Relaxed surfaces of Ti3Se4 (P63/m)

Miller indices refer to the conventional cell with roughly a = 9.8 Å, c = 3.5 Å. A slab's termination, or an adsorbate's site, needn't be the most stable one. Unless it was free, the lattice is the bulk crystal's, which may come from another functional.

A (11-20) slab (24 Se and 18 Ti atoms, net moment 3.5 μB), relaxed in r2SCAN+D4:
42
Lattice="3.5718 0 0 0 17.0565 0 0 0 29.4713" pbc="T T F"
Se 0.893 11.262 7.171
Se 0.893 7.848 8.064
Ti 2.679 9.651 8.238
Se 0.893 3.462 8.485
Ti 2.679 12.521 8.658
Se 0.893 14.264 9.196
Ti 0.893 5.73 9.41
Ti 2.679 3.262 10.297
Se 2.679 0.463 10.378
Se 2.679 10.779 10.488
Se 2.679 5.763 11.126
Ti 0.893 12.528 11.121
Ti 0.893 15.955 11.35
Se 0.893 2.908 12.2
Se 2.679 14.161 12.171
Ti 2.679 1.076 12.857
Ti 2.679 4.42 13.449
Se 0.893 11.462 13.575
Se 0.893 16.627 13.834
Ti 0.893 13.963 14.102
Se 0.893 6.008 14.319
Se 2.679 2.521 15.152
Ti 2.679 11.622 15.369
Se 2.679 8.958 15.637
Se 2.679 14.123 15.897
Ti 0.893 4.108 16.022
Ti 0.893 7.452 16.615
Se 2.679 5.62 17.272
Se 0.893 11.424 17.3
Ti 2.679 9.63 18.122
Se 0.893 2.765 18.345
Ti 2.679 13.057 18.35
Se 0.893 14.806 18.983
Se 0.893 8.065 19.093
Ti 0.893 5.266 19.174
Ti 2.679 2.798 20.061
Se 2.679 11.32 20.275
Ti 0.893 13.063 20.813
Se 2.679 5.066 20.986
Ti 0.893 15.933 21.233
Se 2.679 0.68 21.407
Se 2.679 14.323 22.3

A (11-20) slab (24 Se and 18 Ti atoms, net moment 2 μB), relaxed in r2SCAN+D4 with the first 20 atoms held:
42
Lattice="3.5718 0 0 0 17.0565 0 0 0 30.0633" pbc="T T F"
Se 2.679 11.108 12.009
Ti 2.679 3.049 12.111
Se 2.679 0.416 12.274
Se 2.679 5.533 12.729
Ti 0.893 12.7 12.866
Ti 0.893 15.934 13.224
Se 0.893 2.843 13.979
Se 2.679 14.214 13.979
Ti 2.679 1.122 14.733
Ti 2.679 4.357 15.091
Se 0.893 11.524 15.228
Se 0.893 16.64 15.683
Ti 0.893 14.007 15.846
Se 0.893 5.949 15.948
Se 2.679 2.58 16.933
Ti 2.679 11.578 17.035
Se 2.679 8.944 17.198
Se 2.679 14.061 17.653
Ti 0.893 4.171 17.79
Ti 0.893 7.406 18.148
Se 2.679 8.792 7.339
Ti 0.893 7.46 8.502
Se 0.893 11.593 8.842
Se 2.679 5.623 8.917
Ti 2.679 9.808 9.694
Se 0.893 3.013 10.347
Ti 2.679 12.812 10.269
Se 0.893 8.291 10.805
Ti 0.893 5.48 10.868
Se 0.893 14.487 10.973
Se 2.679 5.656 18.943
Se 0.893 11.362 18.953
Ti 2.679 9.575 19.673
Ti 2.679 12.944 20.104
Se 0.893 2.85 20.163
Se 0.893 8.061 20.647
Ti 0.893 5.384 20.88
Se 0.893 14.633 20.928
Ti 2.679 3.189 21.868
Se 2.679 11.044 22.002
Ti 0.893 12.708 22.353
Se 2.679 5.478 22.704

A (10-10) slab (16 Se and 12 Ti atoms, net moment 2.4 μB), relaxed in r2SCAN+D4 with the first 10 atoms held:
28
Lattice="3.5718 0 0 0 9.8476 0 0 0 30.2987" pbc="T T F"
Ti 0.893 6.037 12.643
Ti 2.679 8.735 12.829
Se 2.679 1.249 14.005
Ti 0.893 3.056 13.951
Se 2.679 4.924 14.157
Se 0.893 7.878 14.421
Ti 0.893 5.679 15.878
Se 0.893 3.219 16.584
Se 2.679 6.629 17.416
Ti 2.679 4.169 18.122
Ti 0.893 0.578 7.535
Se 0.893 8.034 7.985
Se 2.679 1.755 8.816
Ti 2.679 9.047 9.511
Se 2.679 6.884 11.05
Se 0.893 0.005 11.287
Se 0.893 3.692 11.456
Ti 2.679 1.902 11.551
Se 2.679 2.001 19.714
Se 0.893 4.992 19.849
Se 0.893 8.735 19.848
Ti 2.679 6.907 20.03
Ti 0.893 1.146 21.336
Ti 2.679 3.893 21.43
Ti 0.893 8.097 22.236
Se 2.679 6.309 22.562
Se 2.679 9.837 22.911
Se 0.893 3.069 22.985

A (30-31) slab (40 Se and 30 Ti atoms, net moment 2.2 μB), relaxed in r2SCAN+D4:
70
Lattice="9.8476 0 0 4.9238 13.695 0 0 0 26.6942" pbc="T T F"
Se 6.403 12.487 7.289
Se 7.885 0.329 8.033
Se 4.953 9.417 8.162
Se 3.353 4.761 8.511
Ti 13.816 11.814 8.455
Ti 2.91 0.141 8.762
Ti 4.384 7.007 8.841
Se 6.746 6.397 9.102
Se 4.936 1.69 9.171
Ti 6.673 11.059 9.336
Ti 5.58 4.229 9.425
Se 1.182 1.672 9.536
Se 11.849 10.703 9.458
Ti 11.082 13.08 9.632
Se 7.86 3.256 10.277
Ti 8.658 0.841 10.444
Se 8.707 12.154 10.373
Ti 3.068 2.979 10.619
Ti 4.142 9.714 10.735
Se 4.918 12.226 10.672
Se 3.155 7.414 10.938
Se 6.623 9.301 11.279
Ti 1.929 0.03 11.411
Ti 5.679 6.937 11.393
Ti 6.056 2.135 11.67
Se 11.108 4.445 11.718
Se 4.884 4.481 11.772
Se 11.784 13.463 11.961
Se 3.687 1.436 12.577
Se 7.884 6.103 12.628
Ti 8.704 3.705 12.658
Se 9.861 1.349 12.764
Ti 3.005 5.752 13.031
Se 13.029 10.222 13.086
Ti 14.024 12.562 13.117
Ti 5.672 9.796 13.577
Se 6.666 12.136 13.608
Ti 1.919 2.911 13.663
Se 4.911 7.314 13.93
Ti 6.067 4.958 14.036
Se 6.887 2.56 14.066
Se 11.084 7.227 14.117
Se 7.911 8.895 14.734
Se 9.887 4.182 14.922
Se 3.663 4.218 14.976
Ti 8.715 6.528 15.024
Ti 9.092 1.726 15.301
Ti 12.842 8.633 15.283
Se 13.072 13.057 15.415
Se 1.768 1.249 15.757
Se 4.93 10.132 16.022
Ti 5.706 12.644 15.959
Ti 11.704 5.684 16.075
Ti 6.114 7.822 16.25
Se 10.988 10.204 16.321
Se 6.912 5.407 16.417
Ti 8.613 9.278 17.062
Se 3.742 6.991 17.158
Se 7.846 11.655 17.236
Ti 9.192 4.434 17.269
Ti 13.022 11.299 17.358
Se 9.835 6.973 17.523
Se 8.025 2.266 17.592
Ti 10.387 1.656 17.853
Ti 11.861 8.522 17.932
Se 1.571 3.902 18.183
Ti 5.879 10.544 18.239
Se 4.894 12.941 18.533
Se 6.886 8.334 18.661
Se 13.292 9.87 19.405

A (21-31) slab (40 Se and 30 Ti atoms, net moment 0.4 μB), relaxed in r2SCAN+D4 with the first 28 atoms held:
70
Lattice="10.4753 0 0 2.1929 11.9665 0 0 0 27.972" pbc="T T F"
Ti 4.253 7.92 11.635
Se 1.504 3.418 12.002
Se 2.454 11.897 12.136
Se 7.101 0.635 12.258
Ti 1.788 5.919 12.35
Ti 10.709 10.494 12.387
Se 1.888 8.503 12.523
Se 3.715 0.918 12.922
Ti 3.816 3.503 13.094
Ti 7.563 10.894 13.058
Se 8.978 8.787 13.186
Se 5.343 9.491 13.308
Se 4.1 6.004 13.443
Ti 1.351 1.502 13.809
Ti 3.035 10.275 14.028
Se 10.761 5.773 14.395
Se 9.518 2.286 14.529
Se 5.883 2.99 14.651
Ti 11.045 8.274 14.743
Ti 7.298 0.883 14.78
Se 11.146 10.859 14.916
Se 2.497 3.274 15.315
Ti 4.152 1.283 15.451
Ti 2.598 5.858 15.487
Se 7.76 11.143 15.579
Se 4.125 11.847 15.701
Se 2.882 8.36 15.836
Ti 10.608 3.858 16.202
Se 6.123 6.941 7.64
Ti 5.906 8.603 9.433
Se 2.852 1.211 9.488
Ti 5.495 5.837 9.667
Se 3.63 9.528 9.676
Se 10.509 10.133 9.791
Se 3.022 6.074 9.882
Ti 11.899 8.147 10.169
Ti 3.174 3.53 10.256
Se 7.214 10.578 10.355
Se 10.179 6.445 10.63
Ti 4.93 1.207 10.841
Ti 8.837 8.543 10.773
Se 5.591 3.609 10.906
Se 6.69 7.109 11.328
Ti 4.809 11.108 11.332
Ti 10.143 0.69 16.406
Se 9.579 8.158 16.854
Se 4.684 5.367 17.018
Se 8.316 4.714 17.06
Ti 9.835 10.675 17.2
Se 7.79 1.331 17.277
Ti 6.037 3.258 17.254
Se 1.312 5.651 17.659
Ti 2.951 3.654 17.911
Se 4.307 1.519 17.994
Ti 11.896 8.243 18.004
Se 0.694 2.242 18.136
Se 12.234 10.725 18.199
Ti 9.612 6.235 18.655
Ti 8.897 3.077 18.942
Se 8.19 10.59 19.188
Ti 6.496 1.075 19.344
Ti 4.637 5.299 19.48
Se 3.507 7.513 19.649
Se 6.467 3.621 19.885
Ti 10.513 10.562 19.956
Ti 1.576 5.963 20.087
Se 10.539 8.054 20.315
Se 2.936 3.88 20.493
Se 9.884 4.685 20.578
Se 8.565 0.957 20.72
